Relaxed point defects in LaAlO3 (Pm-3m)

Each is one defect in a periodic cell, named by the atoms that it adds and removes. Nearby atoms may have rearranged, and its site needn't be the most stable one. Unless it was free, the lattice is the bulk crystal's, which may come from another functional.

La in place of one O atom (Al16La17O47, charge +1), loosely relaxed in r2SCAN:
80
Lattice="7.5744 7.5744 0 7.5744 0 -7.5744 0 7.5744 -7.5744" pbc="T T T"
O 9.55 9.511 -15.105
O 5.873 7.648 -13.257
O 9.269 7.655 -13.255
Al 9.948 9.454 -13.254
O 9.879 11.324 -13.256
O 13.085 11.364 -13.255
Al 13.243 13.291 -13.256
O 9.535 9.516 -11.406
O 13.232 13.263 -11.367
La 7.57 7.436 -11.265
La 11.413 11.387 -11.32
O 9.487 13.239 -11.342
La 11.303 15.099 -11.322
La 7.573 11.499 -11.041
O 5.737 3.797 -9.532
O 9.408 3.799 -9.538
Al 5.649 5.694 -9.486
Al 9.498 5.694 -9.49
O 7.575 5.784 -9.463
O 1.998 7.567 -9.454
O 5.571 7.568 -9.481
O 9.575 7.568 -9.484
O 13.149 7.567 -9.458
O 7.574 9.383 -9.514
Al 5.673 9.458 -9.491
Al 9.474 9.458 -9.491
O 11.362 9.556 -9.478
O 11.361 13.175 -9.459
Al 13.248 9.458 -9.448
O 5.738 11.37 -9.405
O 9.409 11.372 -9.397
Al 9.497 13.267 -9.445
La 7.573 3.926 -7.902
La 7.569 15.018 -7.677
O 1.907 5.69 -7.565
O 5.673 5.667 -7.594
O 9.482 5.667 -7.594
O 13.239 5.685 -7.57
La 3.84 7.53 -7.614
La 11.308 7.529 -7.615
La 7.575 7.592 -7.588
O 5.727 9.439 -7.587
O 9.421 9.436 -7.586
La 11.308 11.383 -7.614
O 13.173 9.504 -7.53
La 7.573 11.352 -7.536
Al 5.206 1.871 -5.681
La 7.578 2.095 -5.682
O 2.062 3.788 -5.681
O 5.293 3.751 -5.682
O 7.58 5.22 -5.679
Al 5.709 5.61 -5.682
Al 9.446 5.61 -5.682
Al 1.902 5.719 -5.681
O 3.79 5.927 -5.686
O 11.357 5.934 -5.686
O 6.023 7.498 -5.683
O 9.13 7.502 -5.681
O 4.021 9.121 -5.669
O 11.13 9.132 -5.669
Al 5.772 9.439 -5.682
Al 9.375 9.438 -5.681
O 7.573 9.683 -5.693
O 7.573 13.1 -5.676
O 5.616 1.931 -3.833
O 1.915 5.691 -3.796
O 5.669 5.668 -3.769
La 7.574 7.59 -3.776
O 5.751 9.439 -3.777
O 9.396 9.439 -3.777
La 7.572 11.347 -3.83
La 3.736 3.809 -3.748
La 3.839 7.525 -3.747
Al 1.899 1.884 -1.873
O 3.784 1.982 -1.906
O 3.788 5.6 -1.896
Al 5.651 5.692 -1.876
O 7.575 5.775 -1.897
O 7.574 9.382 -1.831
La 3.839 3.813 -0.044

La in place of one O atom (Al16La17O47, charge +3, atomic moments summing to 1.6 μB), loosely relaxed in r2SCAN:
80
Lattice="7.5744 7.5744 0 7.5744 0 -7.5744 0 7.5744 -7.5744" pbc="T T T"
O 9.431 11.274 -13.275
Al 13.259 13.277 -13.257
O 7.572 5.816 -13.183
Al 9.974 9.466 -13.227
O 11.607 9.526 -12.911
O 9.234 9.426 -11.475
O 5.918 9.481 -11.474
O 9.571 13.236 -11.366
O 13.155 13.252 -11.361
La 11.448 11.407 -11.302
La 7.574 7.433 -11.195
La 7.577 11.481 -11.224
O 11.37 9.431 -9.703
O 7.574 5.673 -9.567
Al 5.64 5.701 -9.483
Al 9.509 5.7 -9.487
O 5.682 7.579 -9.507
O 9.458 7.577 -9.463
Al 5.673 9.463 -9.506
Al 9.476 9.458 -9.505
O 9.513 11.338 -9.52
Al 9.51 13.214 -9.491
O 5.656 3.799 -9.426
O 3.788 5.693 -9.382
O 11.361 5.696 -9.396
Al 13.281 9.457 -9.41
O 9.457 15.117 -9.442
O 7.574 9.481 -9.331
O 7.575 1.898 -8.994
La 7.58 4.109 -7.785
La 7.573 14.801 -7.817
O 9.404 5.706 -7.593
O 5.761 5.751 -7.593
La 3.849 7.534 -7.609
La 11.3 7.525 -7.605
La 7.575 7.616 -7.562
O 5.516 9.444 -7.579
O 9.631 9.484 -7.578
La 7.577 11.294 -7.562
La 3.849 11.392 -7.604
La 11.3 11.381 -7.607
O 5.744 13.217 -7.597
O 9.389 13.17 -7.599
O 12.923 9.425 -7.511
O 2.231 9.483 -7.513
La 7.575 1.865 -5.894
O 7.573 9.406 -5.888
O 5.717 3.7 -5.764
O 3.786 5.617 -5.791
O 11.364 5.613 -5.782
O 1.974 7.637 -5.756
Al 5.173 1.889 -5.65
Al 5.681 5.647 -5.687
Al 9.47 5.645 -5.683
Al 1.887 5.701 -5.687
O 9.464 7.553 -5.681
O 13.167 7.639 -5.686
Al 5.777 9.463 -5.657
Al 9.369 9.463 -5.656
O 5.808 11.373 -5.689
O 7.576 5.647 -5.609
O 5.688 7.553 -5.634
O 9.338 11.376 -5.643
O 3.538 1.959 -5.338
O 5.577 5.619 -3.796
O 1.996 5.723 -3.791
La 7.574 7.561 -3.839
La 7.576 11.363 -3.827
La 3.706 3.837 -3.732
La 3.861 7.524 -3.748
La 11.276 7.528 -3.747
O 9.128 9.44 -3.718
O 6.02 9.485 -3.717
O 3.779 1.865 -2.132
O 7.575 5.63 -1.99
O 1.91 3.801 -1.906
O 5.641 3.768 -1.901
Al 5.64 5.642 -1.92
O 5.706 7.541 -1.923
Al 1.869 1.886 -1.837

La in place of one O atom (Al16La17O47, charge +5), loosely relaxed in r2SCAN:
80
Lattice="7.5744 7.5744 0 7.5744 0 -7.5744 0 7.5744 -7.5744" pbc="T T T"
O 9.271 9.402 -15.003
O 7.57 6.237 -13.253
La 7.569 8.552 -13.255
Al 9.891 9.628 -13.256
O 11.551 9.787 -13.254
O 11.405 13.063 -13.256
Al 13.28 13.305 -13.255
O 5.884 9.401 -11.507
O 9.264 9.394 -11.511
O 13.286 9.517 -11.366
O 9.528 13.245 -11.396
O 5.715 5.674 -11.31
O 9.431 5.677 -11.308
La 11.479 11.432 -11.319
La 7.578 7.312 -10.763
O 9.565 11.332 -9.551
Al 9.527 13.196 -9.551
O 7.575 1.931 -9.478
O 3.787 5.734 -9.463
O 11.362 5.735 -9.472
O 3.788 9.364 -9.468
O 11.363 9.362 -9.474
O 7.575 9.503 -9.454
Al 9.464 9.47 -9.451
Al 13.26 9.47 -9.489
Al 5.622 5.625 -9.386
Al 9.528 5.623 -9.385
O 5.721 7.553 -9.387
O 9.427 7.554 -9.384
Al 5.685 9.471 -9.449
O 13.158 11.334 -9.385
O 7.576 5.552 -9.338
La 7.569 3.862 -7.624
La 3.843 7.547 -7.596
La 11.31 7.549 -7.6
O 5.708 9.51 -7.572
O 9.442 9.514 -7.574
La 7.575 11.304 -7.596
La 3.906 11.434 -7.618
La 11.244 11.435 -7.619
O 9.427 13.244 -7.629
O 5.632 5.672 -7.539
O 9.523 5.665 -7.54
O 5.881 1.818 -7.43
La 7.577 7.581 -7.44
Al 5.253 2.053 -5.681
O 3.594 2.222 -5.681
O 5.897 3.73 -5.686
O 9.251 3.734 -5.678
O 3.745 5.491 -5.683
Al 1.865 5.73 -5.681
Al 5.653 5.657 -5.681
Al 9.497 5.656 -5.681
O 7.574 5.809 -5.68
O 2.18 7.645 -5.686
O 5.53 7.587 -5.68
O 9.621 7.587 -5.684
O 12.958 7.654 -5.675
O 7.576 9.299 -5.684
Al 5.752 9.513 -5.682
Al 9.397 9.512 -5.682
O 6.006 11.45 -5.684
O 9.14 11.453 -5.678
La 7.575 7.58 -3.92
O 1.865 1.933 -3.791
O 5.626 5.664 -3.823
La 3.842 7.546 -3.767
La 11.309 7.552 -3.763
La 7.576 11.304 -3.769
La 3.669 3.859 -3.743
La 7.568 3.863 -3.738
O 5.583 3.76 -1.972
Al 5.622 5.625 -1.976
O 7.575 5.553 -2.027
O 5.723 7.553 -1.983
O 9.432 7.554 -1.974
Al 1.89 1.897 -1.912
O 1.992 3.758 -1.817
La 7.582 7.311 -0.598
O 5.716 5.679 -0.052

La in place of one O atom (Al16La17O47, charge -1), loosely relaxed in r2SCAN:
80
Lattice="7.5744 7.5744 0 7.5744 0 -7.5744 0 7.5744 -7.5744" pbc="T T T"
O 7.568 5.707 -13.256
Al 9.942 9.468 -13.256
O 9.634 11.32 -13.257
Al 13.249 13.277 -13.256
La 7.572 9.457 -13.25
O 9.599 9.476 -11.403
O 13.234 13.238 -11.351
O 9.492 13.256 -11.352
La 11.406 11.387 -11.336
La 11.314 15.109 -11.339
La 7.569 7.436 -11.235
La 7.579 11.487 -11.225
Al 5.66 5.672 -9.465
O 7.574 5.683 -9.468
Al 9.489 5.676 -9.472
O 1.927 7.56 -9.466
O 5.65 7.557 -9.458
O 9.497 7.561 -9.47
O 13.223 7.557 -9.48
Al 5.68 9.46 -9.501
O 7.574 9.453 -9.52
Al 9.468 9.462 -9.501
O 11.362 9.469 -9.468
O 9.485 11.365 -9.455
O 13.241 11.361 -9.471
Al 9.489 13.25 -9.466
O 11.362 13.241 -9.462
O 7.575 1.878 -9.418
Al 13.255 9.46 -9.436
La 7.58 3.916 -7.716
La 7.57 15.005 -7.708
O 1.916 5.665 -7.582
O 5.66 5.68 -7.581
O 9.49 5.682 -7.586
La 3.831 7.543 -7.601
La 11.316 7.533 -7.598
La 7.579 7.571 -7.573
O 5.745 9.46 -7.598
O 9.403 9.462 -7.599
La 7.571 11.352 -7.578
La 11.316 11.377 -7.603
O 13.125 9.448 -7.534
O 2.029 9.477 -7.535
Al 5.209 1.877 -5.68
O 5.553 3.735 -5.68
Al 5.686 5.641 -5.681
O 7.581 5.609 -5.681
Al 9.471 5.643 -5.682
Al 1.892 5.707 -5.681
O 3.789 5.691 -5.681
O 11.359 5.687 -5.681
O 5.776 7.541 -5.681
O 9.388 7.546 -5.682
O 1.993 7.612 -5.684
O 13.113 7.6 -5.679
O 4.031 9.415 -5.678
Al 5.784 9.46 -5.681
O 7.575 9.484 -5.681
Al 9.366 9.462 -5.681
O 11.119 9.461 -5.684
O 5.721 11.375 -5.681
O 9.417 11.381 -5.68
O 5.545 1.873 -3.827
La 3.743 3.802 -3.758
O 1.913 5.669 -3.782
O 5.659 5.681 -3.781
La 3.832 7.543 -3.762
La 7.58 7.568 -3.786
O 5.746 9.46 -3.763
O 9.404 9.459 -3.764
La 7.571 11.349 -3.787
Al 1.894 1.887 -1.862
O 3.787 1.893 -1.894
O 1.908 3.791 -1.91
O 5.664 3.787 -1.891
O 3.787 5.668 -1.901
Al 5.66 5.673 -1.897
O 7.574 5.68 -1.896
La 3.832 3.813 -0.03
O 5.657 5.664 -0.011

La in place of one O atom (Al16La17O47, charge +2, atomic moments summing to 0.8 μB), loosely relaxed in r2SCAN:
80
Lattice="7.5744 7.5744 0 7.5744 0 -7.5744 0 7.5744 -7.5744" pbc="T T T"
O 9.493 11.292 -13.27
Al 13.255 13.276 -13.256
O 7.572 5.768 -13.17
Al 9.954 9.461 -13.246
O 11.599 9.487 -12.915
O 9.243 9.425 -11.45
O 5.905 9.492 -11.449
O 13.148 13.242 -11.36
O 9.576 13.251 -11.362
La 11.43 11.4 -11.32
La 11.291 15.102 -11.325
La 7.571 7.442 -11.213
La 7.577 11.481 -11.222
O 11.367 9.442 -9.721
O 7.574 5.669 -9.575
Al 5.642 5.693 -9.484
Al 9.506 5.693 -9.487
O 5.673 7.574 -9.51
O 9.466 7.573 -9.458
Al 5.673 9.464 -9.512
Al 9.476 9.46 -9.512
O 9.502 11.346 -9.515
Al 9.506 13.225 -9.486
O 5.657 3.797 -9.429
O 3.787 5.684 -9.377
O 11.362 5.688 -9.387
O 1.895 7.548 -9.438
Al 13.277 9.458 -9.414
O 7.574 9.474 -9.312
O 7.576 1.897 -9.011
La 7.575 4.098 -7.761
La 7.572 14.83 -7.768
O 9.4 5.709 -7.594
O 5.767 5.76 -7.595
La 3.843 7.532 -7.611
La 11.303 7.522 -7.605
La 7.573 7.61 -7.568
O 5.51 9.439 -7.582
O 9.637 9.484 -7.582
La 7.575 11.308 -7.567
La 11.304 11.385 -7.607
O 5.748 13.216 -7.594
O 9.382 13.16 -7.596
O 12.888 9.425 -7.539
O 2.265 9.488 -7.539
La 7.573 1.862 -5.85
O 7.574 9.431 -5.895
O 5.659 3.722 -5.765
O 3.786 5.645 -5.795
O 11.363 5.644 -5.788
O 1.969 7.619 -5.761
Al 5.193 1.886 -5.669
Al 5.68 5.644 -5.685
Al 9.471 5.642 -5.681
Al 1.891 5.7 -5.685
O 9.435 7.552 -5.687
O 13.17 7.623 -5.687
Al 5.773 9.461 -5.66
Al 9.376 9.462 -5.66
O 5.774 11.368 -5.691
O 7.576 5.629 -5.598
O 5.716 7.551 -5.632
O 9.372 11.371 -5.636
O 3.549 1.923 -5.341
O 5.573 5.626 -3.791
O 2.005 5.72 -3.789
La 3.849 7.524 -3.752
La 7.573 7.555 -3.823
La 7.576 11.368 -3.819
La 3.729 3.831 -3.744
O 9.128 9.436 -3.723
O 6.022 9.487 -3.723
O 3.783 1.878 -2.151
O 7.575 5.655 -1.99
O 1.909 3.799 -1.915
O 5.655 3.775 -1.888
Al 5.645 5.653 -1.914
O 5.692 7.547 -1.923
Al 1.874 1.888 -1.839
La 3.846 3.821 -0.029

La in place of one O atom (Al16La17O47, charge +4, atomic moments summing to 0.8 μB), loosely relaxed in r2SCAN:
80
Lattice="7.5744 7.5744 0 7.5744 0 -7.5744 0 7.5744 -7.5744" pbc="T T T"
O 11.359 13.135 -13.348
Al 13.253 13.261 -13.252
O 7.57 5.83 -13.209
Al 9.949 9.489 -13.16
O 11.594 9.586 -12.906
O 9.21 9.418 -11.478
O 5.944 9.485 -11.471
O 9.564 13.217 -11.374
O 13.168 13.259 -11.366
La 7.57 7.473 -11.254
La 7.577 11.432 -11.271
La 11.48 11.415 -11.278
La 11.268 15.104 -11.309
O 11.387 9.412 -9.675
O 7.575 5.727 -9.581
O 7.576 13.122 -9.58
O 9.463 3.814 -9.473
Al 5.643 5.73 -9.493
Al 9.506 5.733 -9.5
O 5.69 7.596 -9.518
O 9.45 7.595 -9.466
Al 5.664 9.462 -9.502
Al 9.485 9.458 -9.501
O 9.547 11.322 -9.535
Al 9.534 13.182 -9.514
O 5.676 3.807 -9.41
O 3.797 5.704 -9.392
O 11.354 5.71 -9.41
Al 13.294 9.451 -9.388
O 9.427 15.097 -9.436
O 7.575 9.505 -9.34
O 7.577 1.872 -8.86
La 7.576 14.632 -7.865
La 7.584 4.23 -7.785
O 9.422 5.736 -7.59
O 5.753 5.785 -7.591
La 3.841 7.542 -7.602
La 11.302 7.531 -7.598
La 7.576 7.644 -7.579
O 5.535 9.444 -7.569
O 9.614 9.488 -7.568
La 7.582 11.25 -7.554
La 3.847 11.387 -7.6
La 11.309 11.377 -7.6
O 9.402 13.142 -7.606
O 5.721 13.199 -7.603
O 12.936 9.421 -7.483
O 2.218 9.505 -7.483
La 7.568 1.782 -6.264
O 7.575 9.365 -5.858
O 5.864 3.675 -5.781
O 3.79 5.57 -5.793
O 1.961 7.656 -5.77
O 9.273 3.678 -5.705
Al 1.892 5.688 -5.685
Al 5.681 5.667 -5.683
Al 9.471 5.664 -5.676
O 9.524 7.567 -5.657
O 13.162 7.655 -5.676
O 5.844 11.367 -5.682
Al 5.197 1.911 -5.575
O 7.576 5.733 -5.624
O 5.63 7.567 -5.607
Al 5.771 9.465 -5.639
Al 9.378 9.466 -5.637
O 9.301 11.373 -5.628
O 3.552 2.024 -5.335
O 5.586 5.594 -3.808
O 1.986 5.742 -3.802
La 7.575 7.547 -3.845
La 7.575 11.39 -3.82
La 3.671 3.851 -3.707
La 3.867 7.528 -3.741
O 9.119 9.441 -3.687
O 6.031 9.488 -3.686
O 3.763 1.851 -2.105
O 5.609 3.754 -1.906
Al 5.619 5.613 -1.946
O 5.737 7.52 -1.925
Al 1.858 1.884 -1.814

Al in place of one O atom (Al17La16O47, charge +1), relaxed in r2SCAN:
80
Lattice="7.5744 7.5744 0 7.5744 0 -7.5744 0 7.5744 -7.5744" pbc="T T T"
O 9.023 7.75 -13.281
O 13.062 11.365 -13.267
Al 13.303 13.252 -13.252
O 6.109 7.751 -13.229
Al 7.571 8.906 -13.244
Al 9.798 9.574 -13.231
O 9.786 11.386 -13.223
O 9.441 5.707 -11.351
O 9.703 9.495 -11.366
O 9.521 13.271 -11.379
O 5.716 5.681 -11.345
La 3.774 7.573 -11.32
La 11.387 7.569 -11.317
La 7.585 11.316 -11.332
La 11.424 11.384 -11.31
La 7.584 7.406 -11.08
O 5.791 3.784 -9.471
O 9.353 3.781 -9.5
O 2.002 7.567 -9.464
O 5.57 7.566 -9.471
O 13.143 7.555 -9.504
O 7.585 9.354 -9.547
Al 5.674 9.474 -9.49
Al 9.49 9.47 -9.486
Al 13.233 9.471 -9.452
O 11.361 9.581 -9.463
O 9.36 11.36 -9.465
O 11.362 13.136 -9.469
Al 9.48 13.23 -9.511
Al 9.483 5.644 -9.422
Al 5.669 5.652 -9.423
O 9.58 7.554 -9.439
O 5.798 11.353 -9.434
O 7.575 5.736 -9.341
La 7.568 3.744 -7.607
O 9.533 5.649 -7.551
O 5.623 5.695 -7.557
La 3.806 7.575 -7.621
La 11.34 7.57 -7.621
O 5.741 9.446 -7.588
O 9.42 9.47 -7.585
O 13.033 9.498 -7.575
La 7.576 11.326 -7.589
La 11.298 11.383 -7.628
O 9.434 13.262 -7.591
La 7.573 7.552 -7.538
O 2.044 9.548 -7.544
Al 5.349 2.005 -5.711
O 2.092 3.79 -5.673
O 5.344 3.815 -5.718
O 7.575 5.407 -5.684
Al 1.846 5.682 -5.685
Al 5.654 5.675 -5.685
Al 9.493 5.676 -5.678
O 3.704 6.009 -5.683
O 11.444 5.992 -5.675
O 5.948 7.55 -5.664
O 9.202 7.552 -5.696
O 3.922 9.179 -5.701
O 11.229 9.175 -5.669
Al 5.728 9.46 -5.682
Al 9.422 9.46 -5.681
O 7.575 9.672 -5.677
O 7.575 13.03 -5.683
O 5.522 1.981 -3.819
O 5.627 5.644 -3.813
La 7.579 7.556 -3.824
O 9.417 9.446 -3.775
O 5.72 9.476 -3.777
La 7.576 11.326 -3.773
La 3.733 3.807 -3.749
O 7.572 5.74 -2.013
Al 1.903 1.9 -1.873
O 3.788 2.005 -1.893
O 3.789 5.549 -1.898
Al 5.668 5.643 -1.942
O 7.568 9.352 -1.824
La 7.557 7.415 -0.279
La 3.842 3.808 -0.037
O 5.706 5.709 -0.013

Al in place of one O atom (Al17La16O47, charge +3), loosely relaxed in r2SCAN:
80
Lattice="7.5744 7.5744 0 7.5744 0 -7.5744 0 7.5744 -7.5744" pbc="T T T"
O 6.142 7.739 -13.269
O 8.985 7.744 -13.254
Al 13.318 13.262 -13.253
O 9.734 11.399 -13.246
O 13.097 11.368 -13.237
Al 9.729 9.585 -13.137
O 5.815 5.719 -11.358
O 9.331 5.698 -11.359
O 13.087 9.461 -11.356
La 3.738 7.573 -11.311
La 11.415 7.579 -11.31
O 9.751 9.507 -11.323
La 11.455 11.414 -11.314
La 7.566 7.535 -11.175
O 7.576 9.433 -9.637
O 11.393 13.181 -9.557
Al 9.465 5.701 -9.451
O 1.951 7.544 -9.477
O 13.197 7.547 -9.452
O 9.574 7.595 -9.468
Al 13.319 9.47 -9.459
O 5.69 11.346 -9.481
O 7.577 13.171 -9.53
Al 9.538 13.192 -9.529
O 5.806 3.79 -9.45
O 9.348 3.793 -9.424
Al 5.684 5.697 -9.45
O 5.581 7.593 -9.432
Al 5.638 9.48 -9.444
Al 9.511 9.479 -9.446
O 9.458 11.345 -9.446
O 7.573 5.811 -9.328
O 3.697 9.535 -9.177
O 11.453 9.533 -9.178
La 7.582 14.755 -7.958
La 3.744 3.832 -7.578
La 7.576 3.973 -7.615
O 1.972 5.696 -7.6
O 5.563 5.68 -7.553
O 9.581 5.713 -7.555
O 13.185 5.679 -7.603
La 3.813 7.535 -7.608
La 11.335 7.54 -7.607
O 5.859 9.494 -7.57
O 9.29 9.457 -7.569
La 7.582 11.269 -7.58
La 3.842 11.411 -7.574
La 7.575 7.604 -7.541
O 6.155 1.896 -7.411
O 8.991 1.882 -7.411
Al 7.57 1.398 -6.182
O 3.842 9.269 -5.891
O 11.307 9.266 -5.891
O 7.577 13.044 -5.831
O 2.061 3.793 -5.69
O 7.574 5.523 -5.732
Al 1.835 5.686 -5.678
Al 5.637 5.704 -5.668
Al 9.51 5.702 -5.668
O 5.852 7.579 -5.689
O 9.302 7.579 -5.654
Al 5.693 9.472 -5.678
Al 9.459 9.47 -5.675
Al 5.417 2.014 -5.556
O 5.397 3.828 -5.636
O 3.696 5.972 -5.595
O 11.451 5.951 -5.6
O 7.576 9.612 -5.527
La 7.572 7.57 -3.874
O 2.067 1.911 -3.778
La 7.578 3.815 -3.764
O 5.712 5.703 -3.802
O 9.443 5.665 -3.802
La 7.577 11.361 -3.792
O 5.396 1.904 -3.743
La 3.692 3.836 -3.733
O 7.577 9.339 -2.116
O 3.758 5.61 -1.982
Al 5.616 5.619 -1.955
Al 1.834 1.896 -1.883

Al in place of one O atom (Al17La16O47, charge +5), loosely relaxed in r2SCAN:
80
Lattice="7.5744 7.5744 0 7.5744 0 -7.5744 0 7.5744 -7.5744" pbc="T T T"
Al 13.301 13.154 -13.255
O 6.237 7.937 -13.231
O 13.134 11.33 -13.235
O 9.553 11.371 -13.231
O 8.867 8.012 -13.147
Al 9.781 9.605 -13.128
O 5.803 5.73 -11.387
O 9.336 5.693 -11.392
O 13.08 9.436 -11.368
O 9.45 13.229 -11.355
O 9.729 9.578 -11.318
La 11.45 11.413 -11.299
La 11.296 15.127 -11.314
La 7.554 7.502 -11.146
O 7.576 9.478 -9.642
O 5.785 3.789 -9.489
O 9.372 3.793 -9.45
Al 5.68 5.693 -9.47
Al 9.471 5.701 -9.479
O 1.925 7.54 -9.455
O 9.561 7.594 -9.497
Al 13.315 9.467 -9.512
O 7.578 13.121 -9.523
Al 9.574 13.195 -9.512
O 11.404 13.199 -9.549
O 7.574 5.791 -9.361
O 5.6 7.587 -9.429
O 13.222 7.552 -9.408
Al 5.646 9.48 -9.448
Al 9.507 9.482 -9.449
O 9.495 11.357 -9.392
O 3.691 9.512 -9.195
O 11.467 9.519 -9.181
La 7.586 14.64 -7.978
La 7.59 4.073 -7.665
O 5.574 5.648 -7.556
O 1.981 5.725 -7.569
O 9.566 5.704 -7.565
O 13.183 5.683 -7.581
La 3.86 7.524 -7.611
La 11.29 7.523 -7.614
O 9.29 9.419 -7.577
O 5.854 9.483 -7.58
La 7.581 11.209 -7.571
La 11.344 11.385 -7.595
La 7.577 7.616 -7.527
O 8.948 1.958 -7.377
O 6.203 2.038 -7.326
Al 7.566 1.335 -6.401
O 3.85 9.297 -5.91
O 11.295 9.291 -5.906
O 7.582 13.117 -5.845
O 2.026 3.743 -5.707
Al 1.856 5.552 -5.679
O 7.574 5.59 -5.72
Al 5.66 5.698 -5.654
Al 9.49 5.698 -5.66
O 5.805 7.566 -5.708
Al 5.694 9.448 -5.685
Al 9.455 9.441 -5.679
O 5.567 3.797 -5.56
O 3.698 5.891 -5.59
O 11.444 5.878 -5.602
O 9.347 7.563 -5.645
Al 5.365 2.011 -5.549
O 7.574 9.563 -5.533
La 7.567 7.587 -3.889
O 2.066 1.899 -3.784
O 5.715 5.728 -3.779
La 7.579 11.329 -3.79
O 5.453 1.909 -3.75
La 3.7 3.824 -3.711
La 7.574 3.891 -3.695
La 3.842 7.562 -3.742
O 7.57 9.356 -2.098
O 3.749 5.625 -1.984
Al 1.83 1.891 -1.915
O 5.65 3.783 -1.898
Al 5.579 5.628 -1.942
La 3.825 3.815 -0.021

Al in place of one O atom (Al17La16O47, charge -1), loosely relaxed in r2SCAN:
80
Lattice="7.5744 7.5744 0 7.5744 0 -7.5744 0 7.5744 -7.5744" pbc="T T T"
O 6.133 7.737 -13.259
Al 9.692 9.416 -13.264
O 9.743 11.344 -13.279
Al 13.32 13.274 -13.256
O 9.376 7.521 -13.232
Al 7.396 9.209 -13.219
O 13.084 11.372 -13.249
O 5.743 5.712 -11.369
La 7.544 11.302 -11.353
La 11.386 11.344 -11.363
O 9.484 13.21 -11.397
O 9.461 5.633 -11.32
La 3.803 7.581 -11.335
La 11.371 7.574 -11.349
O 9.76 9.47 -11.346
La 7.66 7.414 -11.215
O 7.578 9.329 -9.59
O 5.811 3.787 -9.526
Al 5.684 5.667 -9.459
O 2.027 7.548 -9.527
O 9.6 7.547 -9.455
O 5.561 7.567 -9.47
O 13.138 7.569 -9.454
Al 5.669 9.468 -9.494
Al 9.484 9.456 -9.494
O 9.345 11.348 -9.454
O 11.368 13.12 -9.529
Al 9.475 13.223 -9.532
O 9.351 3.774 -9.44
Al 9.477 5.646 -9.401
O 7.581 5.77 -9.363
Al 13.236 9.468 -9.446
O 11.356 9.591 -9.438
O 5.819 11.365 -9.429
La 11.287 11.403 -7.671
La 7.668 15.026 -7.711
La 7.539 3.713 -7.578
O 5.618 5.673 -7.582
La 7.571 7.54 -7.572
La 3.797 7.567 -7.6
La 11.38 7.574 -7.617
O 2.131 9.416 -7.602
O 9.373 9.44 -7.591
O 5.771 9.461 -7.588
O 13.031 9.564 -7.589
La 3.812 11.335 -7.578
La 7.578 11.339 -7.589
O 5.722 13.279 -7.565
O 9.487 13.252 -7.615
O 9.517 5.685 -7.54
Al 5.283 2.17 -5.683
O 2.089 3.786 -5.703
O 5.061 3.927 -5.675
O 7.53 5.399 -5.7
Al 1.922 5.675 -5.682
Al 5.622 5.685 -5.682
Al 9.463 5.657 -5.683
O 3.767 6.008 -5.667
O 11.435 5.972 -5.668
O 9.175 7.543 -5.657
O 5.943 7.562 -5.692
O 11.214 9.148 -5.717
O 3.913 9.247 -5.714
Al 5.731 9.459 -5.682
Al 9.416 9.457 -5.682
O 7.611 13.031 -5.692
O 7.575 9.685 -5.646
O 1.873 1.909 -3.772
O 5.378 1.97 -3.774
La 0.003 3.767 -3.764
O 5.655 5.697 -3.782
La 7.563 7.544 -3.789
O 5.706 9.441 -3.774
La 3.71 3.834 -3.689
O 7.583 5.78 -1.962
Al 1.92 1.882 -1.874
O 3.796 2.026 -1.857
O 3.797 5.547 -1.857
Al 5.69 5.67 -1.9
O 7.581 9.33 -1.83

Al in place of one O atom (Al17La16O47, charge -3), loosely relaxed in r2SCAN:
80
Lattice="7.5744 7.5744 0 7.5744 0 -7.5744 0 7.5744 -7.5744" pbc="T T T"
O 7.57 5.906 -13.252
Al 7.575 9.306 -13.254
Al 9.777 9.422 -13.258
O 11.377 12.971 -13.258
Al 13.234 13.267 -13.256
O 11.532 9.707 -13.249
O 13.236 13.237 -11.36
La 7.578 3.806 -11.337
La 7.574 7.552 -11.309
O 9.771 9.46 -11.335
La 11.355 11.357 -11.348
La 11.321 15.134 -11.315
O 7.575 9.583 -9.573
O 7.576 5.536 -9.501
Al 5.685 5.667 -9.474
Al 9.465 5.666 -9.482
O 3.787 5.781 -9.458
O 11.361 5.784 -9.473
O 3.788 9.322 -9.479
O 11.368 9.325 -9.472
Al 5.662 9.464 -9.5
Al 9.49 9.467 -9.5
O 9.595 11.358 -9.463
O 13.135 11.359 -9.46
Al 9.465 13.239 -9.455
O 5.793 7.558 -9.449
O 9.361 7.562 -9.446
Al 13.239 9.463 -9.438
O 7.575 13.102 -9.437
O 7.576 2.008 -9.349
La 3.8 3.783 -7.578
O 5.69 5.69 -7.582
O 9.461 5.679 -7.587
O 13.24 5.68 -7.577
La 7.571 7.544 -7.601
La 3.825 7.563 -7.617
La 11.322 7.557 -7.621
O 12.957 9.438 -7.599
O 2.209 9.474 -7.603
O 5.748 9.459 -7.597
O 9.4 9.463 -7.596
La 7.58 11.376 -7.601
O 9.476 13.237 -7.572
La 7.574 3.815 -7.543
Al 5.372 1.831 -5.68
O 3.616 2.125 -5.675
O 5.677 3.819 -5.691
O 9.435 3.823 -5.674
O 3.773 5.429 -5.683
Al 1.911 5.697 -5.682
Al 5.645 5.663 -5.681
Al 9.5 5.659 -5.681
O 7.571 5.812 -5.677
O 2.411 7.516 -5.689
O 9.623 7.544 -5.688
O 12.712 7.51 -5.672
O 5.53 7.555 -5.673
O 7.577 9.222 -5.692
Al 5.749 9.466 -5.681
Al 9.401 9.462 -5.681
O 5.964 11.365 -5.69
O 9.195 11.366 -5.674
O 5.391 1.883 -3.763
La 3.794 3.783 -3.784
La 7.576 3.815 -3.826
O 1.909 5.679 -3.79
O 5.683 5.674 -3.78
O 9.465 5.691 -3.775
La 7.572 7.547 -3.766
O 9.383 9.448 -3.767
O 5.766 9.476 -3.766
La 3.82 7.565 -3.75
Al 1.914 1.892 -1.864
O 2.019 3.784 -1.913
O 5.556 3.784 -1.886
Al 5.684 5.666 -1.888
O 5.798 7.558 -1.931
O 9.358 7.56 -1.904
La 7.571 7.548 -0.058
La 3.783 3.787 -0.011
